Relaxed structures from a DFT study of atomic S adsorbed on bare Si(100), with buckled dimers (p(2×2))

They can include metastable forms and reference structures, such as a clean host or a free molecule. Learned potentials proposed many of the starting structures, and made any amorphous part.

A slab (H16SSi56), relaxed in r2SCAN+rVV10 with the first 32 atoms held:
73
Lattice="10.8715 0 0 0 10.8715 0 0 0 26" pbc="T T F"
H 0.814 0.797 5.007
H 6.227 0.815 5
H 1.92 1.904 5.007
H 7.338 1.927 5
H 3.515 3.532 5.007
H 8.969 3.509 5
H 4.622 4.638 5.007
H 10.08 4.62 5
H 6.25 6.233 5.007
H 0.791 6.251 5
H 7.356 7.339 5.007
H 1.903 7.362 5
H 3.533 8.945 5
H 8.951 8.968 5.007
H 4.644 10.056 5
H 10.057 10.074 5.007
Si 0 0 5.929
Si 5.436 0 5.929
Si 2.718 2.718 5.929
Si 8.154 2.718 5.929
Si 0 5.436 5.929
Si 5.436 5.436 5.929
Si 2.718 8.154 5.929
Si 8.154 8.154 5.929
Si 4.077 1.359 7.287
Si 9.513 1.359 7.287
Si 1.359 4.077 7.287
Si 6.795 4.077 7.287
Si 4.077 6.795 7.287
Si 9.513 6.795 7.287
Si 1.359 9.513 7.287
Si 6.795 9.513 7.287
Si 8.142 0.015 8.637
Si 5.477 2.68 8.637
Si 10.824 2.765 8.647
Si 2.704 5.448 8.637
Si 0.038 8.113 8.637
Si 2.728 10.862 8.648
Si 8.165 5.425 8.652
Si 5.402 8.188 8.652
Si 1.336 1.383 9.907
Si 4.09 4.06 9.895
Si 6.782 6.809 9.931
Si 9.53 9.5 9.895
Si 6.819 1.349 10.082
Si 9.493 4.096 10.113
Si 1.369 6.771 10.082
Si 4.063 9.527 10.098
Si 2.723 2.718 11.227
Si 5.449 5.397 11.235
Si 8.194 8.141 11.236
Si 0.001 10.867 11.229
Si 5.431 0.027 11.485
Si 8.146 2.708 11.514
Si 0.01 5.444 11.514
Si 2.692 8.159 11.485
Si 4.118 6.714 12.722
Si 6.874 9.471 12.722
Si 9.675 1.366 12.767
Si 4.079 1.513 12.765
Si 1.352 3.914 12.767
Si 6.636 4.061 12.766
Si 9.531 6.954 12.767
Si 1.205 9.509 12.766
Si 2.021 0.696 13.487
Si 3.422 4.645 13.519
Si 8.944 10.167 13.518
Si 6.044 7.545 13.749
Si 7.674 5.916 13.762
Si 0.451 2.266 14.225
Si 5.024 3.119 14.249
Si 10.47 8.567 14.251
S 6.826 6.764 15.594
